Relaxed structures from a DFT study of Sc in place of Al paired with O in place of N at the 180° domain wall on (11-20) in wurtzite AlN

They can include metastable forms and reference structures, such as a clean host or a free molecule. Learned potentials proposed many of the starting structures, and made any amorphous part.

The defect with the wall at one place (Al119N119OSc, charge +1), relaxed in r2SCAN+rVV10:
240
Lattice="9.9454 0 0 0 10.7515 0 -0.0003 2.6871 23.3518" pbc="T T T"
N 2.792 2.967 0.819
Al 4.707 2.98 0.827
N 7.763 2.969 0.82
Al 9.678 2.98 0.831
N 0.306 4.742 0.818
Al 2.221 4.73 0.826
N 5.277 4.743 0.817
Al 7.192 4.732 0.826
N 2.792 8.343 0.817
N 7.764 8.344 0.818
Al 4.707 8.356 0.826
Al 9.679 8.356 0.827
N 0.306 10.118 0.82
Al 2.221 10.106 0.827
N 5.278 10.119 0.817
Al 7.193 10.107 0.826
N 2.803 0.276 2.349
Al 4.694 0.274 2.345
N 7.776 0.276 2.349
Al 9.666 0.274 2.346
Al 2.207 2.06 2.346
N 5.289 2.059 2.35
Al 7.179 2.061 2.347
Al 4.693 5.65 2.345
N 2.803 5.652 2.348
N 7.776 5.652 2.349
Al 9.666 5.65 2.344
N 0.317 7.435 2.349
Al 2.207 7.436 2.345
N 5.289 7.435 2.349
Al 7.179 7.437 2.345
N 0.317 2.059 2.351
N 2.799 2.958 3.899
Al 4.696 2.961 3.898
N 7.772 2.959 3.899
Al 9.669 2.961 3.897
Al 2.209 4.75 3.896
N 0.312 4.752 3.896
N 5.285 4.752 3.897
Al 7.182 4.75 3.896
N 2.799 8.334 3.898
Al 4.696 8.336 3.897
N 7.772 8.335 3.898
Al 9.669 8.337 3.896
N 0.312 10.127 3.898
Al 2.21 10.125 3.897
N 5.285 10.127 3.898
Al 7.182 10.126 3.897
N 0.317 2.058 5.447
Al 2.207 2.06 5.449
N 5.29 2.059 5.448
Al 7.18 2.061 5.449
Al 4.693 5.65 5.447
Al 9.666 5.65 5.444
N 2.804 5.652 5.445
N 7.776 5.652 5.447
N 0.317 7.434 5.446
Al 2.207 7.436 5.448
N 5.289 7.435 5.447
Al 7.179 7.437 5.448
N 2.803 11.027 5.447
Al 4.693 11.025 5.449
N 7.776 11.028 5.448
Al 9.666 11.025 5.448
N 2.792 2.965 6.979
Al 4.707 2.978 6.969
N 7.763 2.969 6.98
Al 9.678 2.979 6.966
N 0.308 4.741 6.969
Al 2.223 4.728 6.964
N 5.276 4.742 6.977
Al 7.191 4.731 6.966
N 2.791 8.342 6.979
N 7.763 8.344 6.978
Al 4.706 8.356 6.968
Al 9.678 8.356 6.966
N 0.306 10.118 6.976
Al 2.221 10.105 6.968
N 5.277 10.119 6.979
Al 7.192 10.107 6.968
Al 2.894 2.04 8.607
Al 7.866 2.042 8.607
N 4.809 2.055 8.611
N 9.78 2.052 8.604
Al 0.409 5.669 8.59
N 2.323 5.655 8.605
Al 5.376 5.668 8.603
N 7.29 5.658 8.608
Al 2.894 7.418 8.607
N 4.808 7.431 8.609
Al 7.865 7.42 8.604
N 9.78 7.43 8.606
Al 0.406 11.041 8.605
N 2.322 11.029 8.61
Al 5.379 11.043 8.608
N 7.293 11.031 8.61
Al 0.422 2.959 10.118
N 2.313 2.962 10.14
Al 5.395 2.961 10.128
N 7.286 2.965 10.146
Al 2.909 4.745 10.12
N 4.799 4.747 10.138
Al 7.885 4.747 10.115
N 9.772 4.746 10.113
Al 0.425 8.336 10.121
N 2.313 8.335 10.142
Al 5.394 8.338 10.126
N 7.285 8.337 10.14
Al 2.91 10.122 10.127
N 4.799 10.121 10.141
Al 7.881 10.123 10.126
N 9.771 10.117 10.136
Al 0.423 5.641 11.646
N 9.777 2.048 11.672
Al 2.908 2.058 11.68
N 4.805 2.062 11.69
Al 7.883 2.051 11.679
N 2.324 5.639 11.694
Al 5.396 5.656 11.666
N 7.287 5.657 11.688
Al 2.905 7.439 11.686
N 4.802 7.439 11.691
Al 7.89 7.444 11.676
N 9.786 7.438 11.692
Al 0.425 11.02 11.672
N 2.321 11.019 11.689
Al 5.39 11.021 11.683
N 7.287 11.018 11.69
N 9.72 4.689 13.137
Al 0.423 2.925 13.215
Al 5.397 2.932 13.239
N 2.325 2.962 13.242
Al 2.959 4.734 13.213
N 4.865 4.742 13.232
Al 7.867 4.705 13.165
Al 5.397 8.347 13.222
N 7.288 8.328 13.233
Al 0.424 8.37 13.225
Al 2.909 10.134 13.24
N 4.806 10.129 13.244
Al 7.884 10.134 13.234
N 9.78 10.149 13.234
N 7.288 2.946 13.255
N 2.325 8.333 13.251
Al 7.892 2.047 14.798
Al 2.906 2.061 14.798
N 4.805 2.06 14.798
N 9.788 2.068 14.798
Sc 0.458 5.644 14.798
N 2.517 5.644 14.798
Al 5.288 5.645 14.798
O 7.306 5.644 14.799
Al 2.96 7.47 14.798
N 4.866 7.453 14.798
Al 7.868 7.525 14.798
N 9.721 7.561 14.798
Al 0.425 11.023 14.798
N 2.321 11.022 14.798
Al 5.394 11.017 14.798
N 7.296 11.012 14.798
N 7.288 2.945 16.342
N 2.326 8.333 16.345
Al 0.424 2.925 16.381
Al 5.397 2.932 16.357
N 2.326 2.962 16.355
Al 2.96 4.734 16.382
N 4.866 4.742 16.364
Al 7.867 4.704 16.431
Al 5.397 8.347 16.374
N 7.288 8.328 16.364
Al 0.424 8.37 16.37
Al 2.909 10.133 16.356
N 4.807 10.129 16.352
Al 7.885 10.134 16.362
N 9.78 10.149 16.363
N 9.721 4.689 16.459
N 4.805 2.061 17.907
N 2.325 5.64 17.902
Al 5.396 5.655 17.933
N 7.287 5.657 17.908
Al 2.905 7.439 17.912
N 4.803 7.438 17.905
Al 7.891 7.444 17.922
N 9.787 7.437 17.904
Al 0.426 11.018 17.926
N 2.322 11.02 17.907
Al 5.391 11.02 17.915
N 7.288 11.018 17.906
Al 2.908 12.81 17.918
Al 7.884 12.803 17.919
N 9.778 12.799 17.924
Al 0.423 5.64 17.952
Al 0.42 2.957 19.474
N 2.318 2.957 19.459
Al 5.393 2.958 19.464
N 7.292 2.96 19.453
Al 2.907 4.747 19.471
Al 7.883 4.749 19.477
N 4.804 4.751 19.461
N 9.777 4.75 19.486
Al 0.423 8.334 19.471
N 2.319 8.331 19.457
Al 5.392 8.336 19.466
N 7.291 8.332 19.459
Al 2.908 10.123 19.465
N 4.805 10.125 19.459
Al 7.88 10.125 19.466
N 9.776 10.121 19.464
Al 5.393 5.649 21.024
Al 0.424 5.65 21.037
N 2.314 5.65 21.011
N 7.283 5.652 21.01
Al 2.909 7.436 21.02
N 4.799 7.434 21.008
Al 7.881 7.436 21.023
N 9.771 7.433 21.011
Al 0.422 11.023 21.022
N 2.312 11.025 21.007
Al 5.394 11.025 21.019
N 7.285 11.027 21.007
Al 2.909 12.809 21.02
N 4.799 12.81 21.006
Al 7.881 12.811 21.02
N 9.77 12.808 21.013
Al 0.407 2.978 22.543
N 2.322 2.966 22.539
Al 5.379 2.978 22.539
N 7.293 2.967 22.538
Al 2.894 4.728 22.542
N 4.808 4.741 22.541
Al 7.866 4.73 22.543
N 9.78 4.74 22.549
N 2.322 8.342 22.539
N 7.293 8.344 22.54
Al 0.407 8.356 22.541
Al 5.379 8.356 22.539
Al 2.893 10.105 22.539
N 4.808 10.118 22.538
Al 7.865 10.107 22.539
N 9.78 10.117 22.541

The defect with the wall at one place (Al119N119OSc, charge +1), relaxed in r2SCAN+rVV10:
240
Lattice="9.9454 0 0 0 10.7515 0 -0.0003 2.6871 23.3518" pbc="T T T"
N 2.807 2.967 0.815
Al 4.721 2.979 0.815
N 7.78 2.966 0.818
Al 9.695 2.977 0.81
N 0.32 4.74 0.808
Al 2.235 4.73 0.812
N 5.294 4.743 0.819
Al 7.208 4.729 0.815
N 2.81 8.345 0.811
N 7.779 8.344 0.817
Al 4.723 8.356 0.812
Al 9.694 8.358 0.794
N 0.32 10.118 0.81
Al 2.236 10.107 0.811
N 5.294 10.119 0.817
Al 7.207 10.107 0.813
N 2.814 0.273 2.346
Al 4.703 0.275 2.333
Al 9.68 0.272 2.327
N 0.33 2.053 2.34
Al 2.221 2.059 2.333
N 5.302 2.058 2.349
Al 7.19 2.059 2.333
Al 4.705 5.648 2.336
Al 9.681 5.647 2.324
N 2.814 5.651 2.347
N 0.328 7.434 2.313
Al 2.218 7.435 2.322
Al 7.191 7.433 2.328
N 7.789 0.272 2.35
N 7.789 5.651 2.352
N 5.305 7.435 2.351
Al 9.685 8.329 3.845
N 2.813 2.956 3.893
Al 4.708 2.957 3.893
N 7.78 2.954 3.9
Al 9.678 2.956 3.875
N 0.321 4.733 3.874
Al 2.219 4.742 3.885
Al 7.192 4.743 3.889
N 5.299 4.752 3.9
N 2.812 8.337 3.884
Al 4.698 8.342 3.881
N 7.779 8.333 3.918
N 0.317 10.125 3.898
Al 2.219 10.128 3.889
N 5.296 10.127 3.898
Al 7.188 10.129 3.887
N 0.354 7.366 5.323
N 0.319 2.09 5.437
Al 2.218 2.072 5.441
Al 7.191 2.067 5.447
N 2.811 5.63 5.449
Al 4.697 5.627 5.449
Al 9.684 5.607 5.418
Al 2.235 7.414 5.406
Al 7.13 7.403 5.39
N 2.811 11.029 5.44
Al 4.697 11.028 5.434
Al 9.684 11.062 5.427
N 5.297 2.06 5.453
N 7.777 5.659 5.462
N 5.265 7.441 5.46
N 7.777 11.003 5.461
N 2.803 2.954 7.004
Al 4.701 2.952 7.004
N 7.782 2.954 7.004
Al 9.682 2.96 7.004
Al 2.216 4.746 7.004
N 5.294 4.746 7.004
Al 7.186 4.739 7.004
N 0.314 4.758 7.004
N 2.726 8.332 7.004
Al 4.644 8.332 7.004
O 7.633 8.331 7.004
Sc 9.759 8.332 7.004
N 5.264 10.115 7.004
Al 2.235 10.173 7.004
Al 7.129 10.19 7.004
N 0.353 10.272 7.004
N 7.776 5.659 8.546
N 5.264 7.441 8.548
N 7.776 11.003 8.548
N 0.318 2.09 8.572
Al 2.217 2.072 8.567
N 5.297 2.06 8.556
Al 7.19 2.066 8.561
N 2.81 5.63 8.56
Al 4.696 5.627 8.56
Al 9.683 5.607 8.59
Al 2.235 7.413 8.602
Al 7.129 7.403 8.618
N 2.81 11.029 8.569
Al 4.696 11.028 8.575
Al 9.683 11.062 8.581
N 0.354 7.365 8.685
N 2.812 2.957 10.115
Al 4.708 2.956 10.118
N 7.779 2.954 10.108
Al 9.678 2.954 10.135
N 0.32 4.732 10.134
Al 2.219 4.742 10.126
Al 7.192 4.744 10.122
N 5.298 4.751 10.108
N 2.811 8.338 10.125
Al 4.697 8.341 10.13
N 7.778 8.333 10.09
N 0.316 10.124 10.11
Al 2.218 10.129 10.122
N 5.295 10.126 10.11
Al 7.187 10.13 10.123
Al 9.684 8.328 10.165
N 0.324 2.056 11.671
Al 2.222 2.06 11.671
N 5.296 2.062 11.662
Al 7.192 2.061 11.67
N 2.809 5.646 11.664
Al 4.706 5.646 11.668
N 7.783 5.647 11.659
Al 9.682 5.645 11.68
N 0.321 7.438 11.698
Al 2.219 7.436 11.682
N 5.299 7.439 11.66
Al 7.193 7.435 11.675
N 2.808 11.02 11.665
Al 4.705 11.024 11.671
N 7.783 11.019 11.661
Al 9.681 11.021 11.677
N 2.816 2.962 13.214
Al 4.706 2.961 13.224
N 7.789 2.962 13.211
Al 9.679 2.96 13.229
N 0.33 4.744 13.22
Al 2.22 4.747 13.227
N 5.302 4.747 13.21
Al 7.192 4.747 13.224
N 2.818 8.338 13.219
Al 4.706 8.337 13.227
N 7.787 8.339 13.211
Al 9.677 8.339 13.245
N 0.329 10.121 13.218
Al 2.22 10.123 13.228
N 5.302 10.122 13.212
Al 7.19 10.125 13.226
Al 2.235 2.042 14.745
Al 7.207 2.042 14.744
N 0.32 2.054 14.748
N 5.293 2.055 14.743
N 2.807 5.655 14.745
Al 4.721 5.666 14.744
N 7.779 5.654 14.743
Al 9.695 5.666 14.749
Al 2.235 7.417 14.75
N 5.294 7.429 14.744
Al 7.207 7.417 14.746
N 2.807 11.031 14.746
Al 4.721 11.043 14.744
N 7.779 11.031 14.744
Al 9.694 11.044 14.748
N 0.319 7.428 14.756
Al 0.422 2.98 16.385
N 2.337 2.968 16.375
Al 5.394 2.979 16.383
N 7.309 2.967 16.374
Al 2.909 4.73 16.384
N 4.824 4.742 16.374
Al 7.879 4.73 16.383
N 9.794 4.741 16.378
N 2.338 8.344 16.378
N 7.309 8.342 16.375
Al 0.423 8.356 16.39
Al 5.394 8.355 16.383
Al 2.909 10.107 16.384
N 4.824 10.118 16.374
Al 7.88 10.106 16.383
N 9.795 10.118 16.376
Al 2.921 2.061 17.903
Al 7.894 2.06 17.903
Al 0.435 5.649 17.904
Al 5.408 5.649 17.903
N 2.325 5.651 17.906
N 7.298 5.651 17.906
Al 2.922 7.436 17.904
N 4.812 7.434 17.907
Al 7.894 7.436 17.904
N 9.784 7.434 17.909
Al 0.435 11.025 17.902
N 2.325 11.027 17.906
Al 5.407 11.025 17.903
N 7.298 11.027 17.906
N 4.812 12.81 17.906
N 9.784 12.81 17.907
Al 0.432 2.96 19.454
N 2.329 2.958 19.455
Al 5.405 2.96 19.454
N 7.302 2.958 19.456
Al 2.918 4.749 19.455
Al 7.891 4.749 19.455
N 4.816 4.751 19.456
N 9.788 4.751 19.456
Al 0.432 8.336 19.455
N 2.329 8.334 19.456
Al 5.405 8.336 19.455
N 7.302 8.334 19.456
Al 2.919 10.125 19.454
N 4.816 10.127 19.455
Al 7.891 10.125 19.454
N 9.788 10.127 19.453
Al 0.435 5.649 21.006
Al 5.407 5.649 21.007
N 2.325 5.651 21.005
N 7.298 5.651 21.005
Al 2.921 7.436 21.007
N 4.812 7.434 21.006
Al 7.894 7.435 21.007
N 9.784 7.433 21.004
Al 0.435 11.025 21.002
N 2.325 11.027 21.004
Al 5.407 11.025 21.006
N 7.297 11.027 21.004
Al 2.922 12.812 21.006
N 4.812 12.81 21.005
Al 7.894 12.812 21.006
N 9.784 12.81 21.004
Al 0.423 2.98 22.523
N 2.337 2.968 22.535
Al 5.394 2.979 22.527
N 7.309 2.966 22.537
Al 2.909 4.731 22.526
N 4.824 4.742 22.538
Al 7.88 4.73 22.526
N 9.794 4.741 22.534
N 2.337 8.344 22.536
N 7.309 8.341 22.539
Al 0.422 8.355 22.523
Al 5.394 8.353 22.528
Al 2.911 10.106 22.524
N 4.826 10.117 22.537
Al 7.877 10.104 22.523
N 9.791 10.116 22.526

The defect with the wall at one place (Al119N119OSc, charge +1), relaxed in r2SCAN+rVV10:
240
Lattice="9.9454 0 0 0 10.7515 0 -0.0003 2.6871 23.3518" pbc="T T T"
N 2.795 2.967 0.815
Al 4.709 2.979 0.819
N 7.767 2.968 0.815
Al 9.682 2.979 0.818
N 0.308 4.742 0.815
Al 2.223 4.73 0.819
N 5.281 4.742 0.816
Al 7.196 4.731 0.819
N 2.795 8.343 0.816
N 7.767 8.343 0.817
Al 4.71 8.354 0.82
Al 9.682 8.355 0.82
N 0.308 10.117 0.813
Al 2.223 10.106 0.818
N 5.281 10.117 0.815
Al 7.195 10.106 0.819
N 2.806 0.275 2.344
Al 4.696 0.273 2.337
N 7.778 0.276 2.345
Al 9.668 0.273 2.334
N 0.319 2.058 2.345
Al 2.21 2.06 2.338
N 5.292 2.058 2.346
Al 7.182 2.061 2.338
Al 4.696 5.649 2.339
Al 9.669 5.649 2.338
N 2.806 5.65 2.346
N 7.778 5.651 2.347
N 0.32 7.433 2.345
Al 2.21 7.435 2.338
N 5.292 7.434 2.347
Al 7.182 7.436 2.34
N 2.801 2.957 3.896
Al 4.698 2.96 3.89
N 7.774 2.959 3.896
Al 9.671 2.96 3.888
Al 2.212 4.749 3.89
N 0.314 4.751 3.895
N 5.288 4.751 3.896
Al 7.185 4.75 3.891
N 2.801 8.333 3.896
Al 4.698 8.335 3.891
N 7.774 8.334 3.898
Al 9.671 8.334 3.888
N 0.315 10.126 3.887
Al 2.212 10.124 3.887
N 5.288 10.126 3.894
Al 7.184 10.125 3.888
N 0.318 2.056 5.441
Al 2.209 2.058 5.44
N 5.291 2.058 5.447
Al 7.181 2.062 5.442
N 2.806 5.649 5.444
Al 4.696 5.648 5.443
Al 9.668 5.647 5.442
N 7.777 5.651 5.449
N 0.318 7.432 5.442
Al 2.208 7.433 5.442
N 5.293 7.433 5.446
Al 7.182 7.436 5.445
N 2.807 11.026 5.441
Al 4.695 11.025 5.437
N 7.777 11.028 5.445
Al 9.668 11.024 5.429
N 2.788 2.961 6.978
Al 4.701 2.978 6.963
N 7.769 2.966 6.976
Al 9.685 2.978 6.957
N 0.311 4.737 6.971
Al 2.225 4.727 6.961
N 5.276 4.739 6.978
Al 7.191 4.729 6.964
N 2.795 8.338 6.976
N 7.764 8.347 6.983
Al 4.709 8.351 6.963
Al 9.681 8.354 6.959
N 0.316 10.115 6.951
Al 2.228 10.1 6.954
N 5.276 10.118 6.974
Al 7.188 10.107 6.956
Al 2.887 2.042 8.608
Al 7.876 2.05 8.599
N 4.801 2.056 8.611
N 9.789 2.054 8.61
N 2.328 5.649 8.606
N 7.288 5.649 8.61
Al 0.414 5.66 8.595
Al 5.375 5.662 8.605
Al 2.896 7.411 8.602
N 4.81 7.428 8.607
Al 7.87 7.405 8.6
N 9.781 7.411 8.59
Al 0.407 11.037 8.566
N 2.327 11.021 8.61
N 7.28 11.046 8.609
Al 5.376 11.052 8.589
Al 7.867 10.074 10.05
N 9.712 10.06 10.027
Al 0.423 2.994 10.12
N 2.317 2.96 10.15
Al 5.396 2.973 10.116
N 7.281 2.956 10.132
N 4.799 4.748 10.143
Al 2.909 4.753 10.134
Al 7.885 4.755 10.129
N 9.773 4.767 10.132
Al 0.424 8.302 10.107
N 2.318 8.339 10.139
Al 5.396 8.31 10.133
Al 2.958 10.106 10.106
N 4.856 10.113 10.131
N 7.281 8.323 10.151
Al 2.958 2.093 11.696
N 4.864 2.077 11.694
Al 7.864 2.147 11.696
N 9.718 2.183 11.694
Al 0.423 5.647 11.696
N 2.319 5.645 11.694
Al 5.393 5.641 11.696
N 7.294 5.636 11.694
Al 2.904 7.436 11.696
N 4.803 7.436 11.694
Al 7.89 7.422 11.696
N 9.785 7.445 11.693
Sc 0.455 11.018 11.691
N 2.513 11.019 11.694
Al 5.288 11.02 11.695
O 7.303 11.018 11.694
N 2.324 2.957 13.241
N 4.805 4.752 13.248
N 7.287 8.321 13.238
Al 0.422 2.992 13.266
Al 5.395 2.97 13.27
N 7.286 2.952 13.26
Al 2.908 4.757 13.252
Al 7.883 4.758 13.258
N 9.778 4.772 13.259
Al 0.423 8.3 13.276
N 2.325 8.337 13.25
Al 5.396 8.307 13.252
Al 2.958 10.109 13.278
N 4.864 10.117 13.26
Al 7.865 10.08 13.325
N 9.719 10.065 13.354
Al 2.904 2.063 14.807
N 4.802 2.062 14.801
Al 7.89 2.068 14.818
N 9.786 2.061 14.799
Al 0.425 5.642 14.821
N 2.321 5.643 14.802
Al 5.39 5.644 14.811
N 7.287 5.642 14.802
Al 2.908 7.433 14.813
N 4.805 7.436 14.802
Al 7.883 7.427 14.815
N 9.777 7.423 14.819
Al 0.423 11.016 14.847
N 2.324 11.015 14.797
Al 5.396 11.03 14.828
N 7.286 11.032 14.803
N 7.291 8.337 16.348
Al 0.423 2.957 16.367
N 2.318 2.955 16.352
Al 5.391 2.959 16.363
N 7.29 2.957 16.354
Al 2.907 4.748 16.361
N 4.804 4.748 16.354
Al 7.879 4.749 16.363
N 9.776 4.744 16.358
Al 0.42 8.331 16.37
N 2.318 8.333 16.354
Al 5.393 8.333 16.361
Al 2.907 10.123 16.368
N 4.804 10.125 16.356
Al 7.883 10.125 16.373
N 9.777 10.124 16.38
Al 2.906 2.062 17.913
N 4.803 2.061 17.905
Al 7.878 2.063 17.915
N 9.776 2.06 17.908
Al 0.419 5.644 17.915
N 2.317 5.645 17.904
Al 5.391 5.646 17.912
N 7.289 5.647 17.904
Al 2.905 7.436 17.913
N 4.803 7.437 17.904
Al 7.878 7.438 17.912
N 9.775 7.435 17.91
Al 0.421 11.023 17.928
N 2.318 11.022 17.907
Al 5.39 11.022 17.917
N 7.287 11.023 17.907
Al 0.419 2.96 19.462
N 2.316 2.958 19.456
Al 5.391 2.959 19.46
N 7.289 2.959 19.457
Al 2.905 4.749 19.46
N 9.775 4.75 19.459
N 4.803 4.75 19.456
Al 7.878 4.75 19.46
Al 0.419 8.333 19.463
N 2.316 8.333 19.457
Al 5.391 8.334 19.46
N 7.289 8.334 19.456
Al 2.906 10.124 19.463
N 4.803 10.125 19.459
Al 7.878 10.125 19.463
N 9.775 10.125 19.466
Al 0.422 5.649 21.015
Al 5.394 5.649 21.013
N 2.312 5.65 21.005
N 7.284 5.651 21.005
Al 2.908 7.435 21.014
N 4.798 7.433 21.005
Al 7.881 7.435 21.014
N 9.771 7.433 21.008
Al 0.422 11.024 21.019
N 2.312 11.026 21.007
Al 5.394 11.024 21.015
N 7.284 11.027 21.007
Al 2.909 12.811 21.014
N 4.798 12.809 21.005
Al 7.881 12.811 21.014
N 9.771 12.809 21.006
Al 0.409 2.979 22.532
N 2.323 2.967 22.536
Al 5.381 2.978 22.532
N 7.296 2.967 22.537
Al 2.895 4.73 22.532
N 4.81 4.741 22.536
Al 7.867 4.73 22.532
N 9.782 4.741 22.537
N 2.323 8.342 22.537
N 7.296 8.342 22.537
Al 0.408 8.354 22.534
Al 5.381 8.354 22.533
Al 2.895 10.105 22.534
N 4.809 10.117 22.538
Al 7.867 10.105 22.534
N 9.782 10.116 22.539

The defect with the wall at one place (Al119N119OSc, charge +1), relaxed in r2SCAN+rVV10:
240
Lattice="9.9454 0 0 0 10.7515 0 -0.0003 2.6871 23.3518" pbc="T T T"
N 2.794 2.967 0.815
Al 4.709 2.979 0.819
N 7.767 2.968 0.814
Al 9.682 2.979 0.819
N 0.308 4.742 0.816
Al 2.223 4.73 0.82
N 5.281 4.742 0.815
Al 7.195 4.731 0.819
N 2.795 8.343 0.816
N 7.767 8.344 0.816
Al 4.709 8.355 0.819
Al 9.682 8.355 0.82
N 0.308 10.117 0.813
Al 2.223 10.106 0.819
N 5.28 10.118 0.813
Al 7.195 10.106 0.818
N 2.805 0.275 2.345
Al 4.695 0.274 2.335
N 7.778 0.276 2.343
Al 9.668 0.274 2.334
N 0.319 2.058 2.346
Al 2.209 2.06 2.338
N 5.292 2.059 2.345
Al 7.181 2.061 2.336
Al 4.695 5.649 2.338
Al 9.668 5.649 2.338
N 2.805 5.651 2.346
N 7.778 5.652 2.345
N 0.319 7.434 2.346
Al 2.209 7.435 2.338
N 5.292 7.434 2.346
Al 7.182 7.436 2.338
N 2.801 2.958 3.895
Al 4.698 2.96 3.89
N 7.774 2.96 3.892
Al 9.671 2.96 3.891
Al 2.212 4.75 3.893
N 0.315 4.75 3.894
N 5.288 4.751 3.894
Al 7.185 4.752 3.891
N 2.802 8.334 3.895
Al 4.699 8.335 3.891
N 7.774 8.336 3.896
Al 9.672 8.334 3.891
N 0.316 10.125 3.888
Al 2.212 10.125 3.89
N 5.288 10.126 3.89
Al 7.184 10.126 3.887
N 0.313 2.062 5.446
Al 2.21 2.061 5.437
N 5.286 2.063 5.446
Al 7.184 2.064 5.433
N 2.8 5.645 5.449
Al 4.698 5.648 5.437
N 7.774 5.648 5.446
Al 9.672 5.646 5.436
N 0.314 7.438 5.446
Al 2.211 7.437 5.437
N 5.289 7.438 5.447
Al 7.186 7.438 5.438
N 2.799 11.022 5.446
Al 4.695 11.024 5.429
N 7.775 11.024 5.442
Al 9.673 11.023 5.425
N 2.799 2.957 6.999
Al 4.687 2.966 6.987
N 7.78 2.965 6.991
Al 9.671 2.959 6.992
N 0.318 4.741 6.993
Al 2.208 4.745 6.995
N 5.29 4.746 6.994
Al 7.18 4.749 6.988
N 2.805 8.338 6.994
Al 4.693 8.335 6.989
N 7.778 8.341 7.003
Al 9.671 8.336 6.992
N 0.318 10.125 6.982
Al 2.212 10.123 6.993
N 5.289 10.12 6.982
Al 7.172 10.122 6.974
N 0.306 2.047 8.537
Al 2.229 2.033 8.522
N 5.272 2.067 8.524
Al 7.18 2.06 8.5
N 2.795 5.648 8.528
Al 4.706 5.663 8.514
N 7.762 5.652 8.525
Al 9.68 5.665 8.505
N 0.319 7.416 8.512
Al 2.23 7.411 8.509
N 5.275 7.429 8.526
Al 7.187 7.41 8.511
N 2.816 11.021 8.532
N 7.727 11.045 8.52
Al 9.653 11.043 8.478
Al 4.732 11.051 8.494
Al 0.411 3.014 10.148
Al 5.381 2.995 10.147
N 7.289 2.964 10.15
Al 0.409 8.316 10.142
N 9.706 10.043 10.06
Al 2.965 10.082 10.14
N 4.894 10.118 10.139
Al 7.834 10.059 10.085
N 2.329 2.962 10.167
Al 2.895 4.737 10.163
N 4.81 4.749 10.163
Al 7.872 4.738 10.158
N 9.785 4.767 10.152
N 2.333 8.343 10.158
Al 5.38 8.324 10.164
N 7.282 8.321 10.177
Al 2.96 2.088 11.69
N 4.859 2.073 11.696
Al 7.867 2.146 11.691
N 9.714 2.182 11.696
Al 0.425 5.647 11.694
N 2.314 5.647 11.697
Al 5.395 5.644 11.693
N 7.289 5.638 11.698
Al 2.905 7.432 11.693
N 4.796 7.432 11.699
Al 7.892 7.419 11.693
N 9.781 7.437 11.699
Sc 0.456 11.021 11.681
N 2.51 11.018 11.692
Al 5.302 11.023 11.693
O 7.297 11.024 11.693
N 2.325 2.954 13.24
N 4.805 4.753 13.249
N 7.287 8.319 13.239
N 7.286 2.949 13.259
Al 0.423 2.991 13.268
Al 5.395 2.971 13.272
Al 2.908 4.755 13.254
Al 7.884 4.755 13.26
N 9.778 4.77 13.26
Al 0.423 8.301 13.279
N 2.325 8.335 13.252
Al 5.396 8.308 13.256
Al 2.958 10.107 13.278
N 4.865 10.118 13.258
Al 7.87 10.076 13.332
N 9.723 10.066 13.351
Al 2.904 2.062 14.807
N 4.802 2.061 14.801
Al 7.89 2.067 14.818
N 9.786 2.059 14.8
Al 0.425 5.641 14.822
N 2.321 5.642 14.803
Al 5.39 5.643 14.811
N 7.287 5.641 14.803
Al 2.907 7.432 14.814
N 4.805 7.436 14.803
Al 7.883 7.426 14.816
N 9.777 7.422 14.82
Al 0.424 11.015 14.845
N 2.325 11.014 14.797
Al 5.396 11.029 14.827
N 7.287 11.031 14.804
N 7.292 8.336 16.349
Al 0.423 2.957 16.368
N 2.318 2.955 16.352
Al 5.392 2.958 16.364
N 7.291 2.956 16.354
Al 2.908 4.747 16.362
N 4.804 4.747 16.354
Al 7.879 4.748 16.364
N 9.776 4.743 16.36
Al 0.42 8.331 16.371
N 2.318 8.333 16.355
Al 5.393 8.332 16.362
Al 2.907 10.122 16.368
N 4.804 10.124 16.356
Al 7.883 10.124 16.375
N 9.777 10.124 16.38
Al 2.906 2.062 17.913
N 4.803 2.061 17.905
Al 7.878 2.062 17.916
N 9.776 2.06 17.908
Al 0.419 5.644 17.916
N 2.317 5.645 17.905
Al 5.391 5.645 17.912
N 7.289 5.646 17.904
Al 2.906 7.436 17.914
N 4.804 7.437 17.904
Al 7.878 7.437 17.913
N 9.775 7.434 17.911
Al 0.422 11.022 17.929
N 2.318 11.022 17.908
Al 5.39 11.021 17.917
N 7.287 11.023 17.907
Al 0.419 2.959 19.463
N 2.317 2.957 19.457
Al 5.392 2.959 19.46
N 7.289 2.958 19.457
Al 2.905 4.749 19.46
N 4.803 4.75 19.457
Al 7.878 4.75 19.46
N 9.775 4.749 19.459
Al 0.419 8.333 19.464
N 2.316 8.333 19.457
Al 5.392 8.334 19.46
N 7.289 8.334 19.456
Al 2.906 10.123 19.463
N 4.803 10.125 19.459
Al 7.878 10.124 19.464
N 9.775 10.124 19.466
Al 0.422 5.648 21.015
N 2.312 5.65 21.006
Al 5.394 5.648 21.014
N 7.284 5.651 21.005
Al 2.908 7.434 21.015
N 4.798 7.433 21.006
Al 7.881 7.435 21.014
N 9.771 7.433 21.008
Al 0.422 11.024 21.019
N 2.312 11.026 21.007
Al 5.394 11.024 21.015
N 7.284 11.027 21.007
Al 2.908 12.811 21.014
N 4.798 12.809 21.005
Al 7.881 12.811 21.014
N 9.771 12.809 21.007
Al 0.409 2.979 22.533
N 2.323 2.967 22.536
Al 5.381 2.979 22.532
N 7.295 2.967 22.536
Al 2.894 4.729 22.533
N 4.809 4.741 22.536
Al 7.867 4.73 22.532
N 9.782 4.741 22.537
N 2.323 8.342 22.537
N 7.295 8.343 22.536
Al 0.408 8.354 22.534
Al 5.381 8.354 22.533
Al 2.895 10.105 22.534
N 4.809 10.117 22.537
Al 7.867 10.105 22.534
N 9.782 10.116 22.54
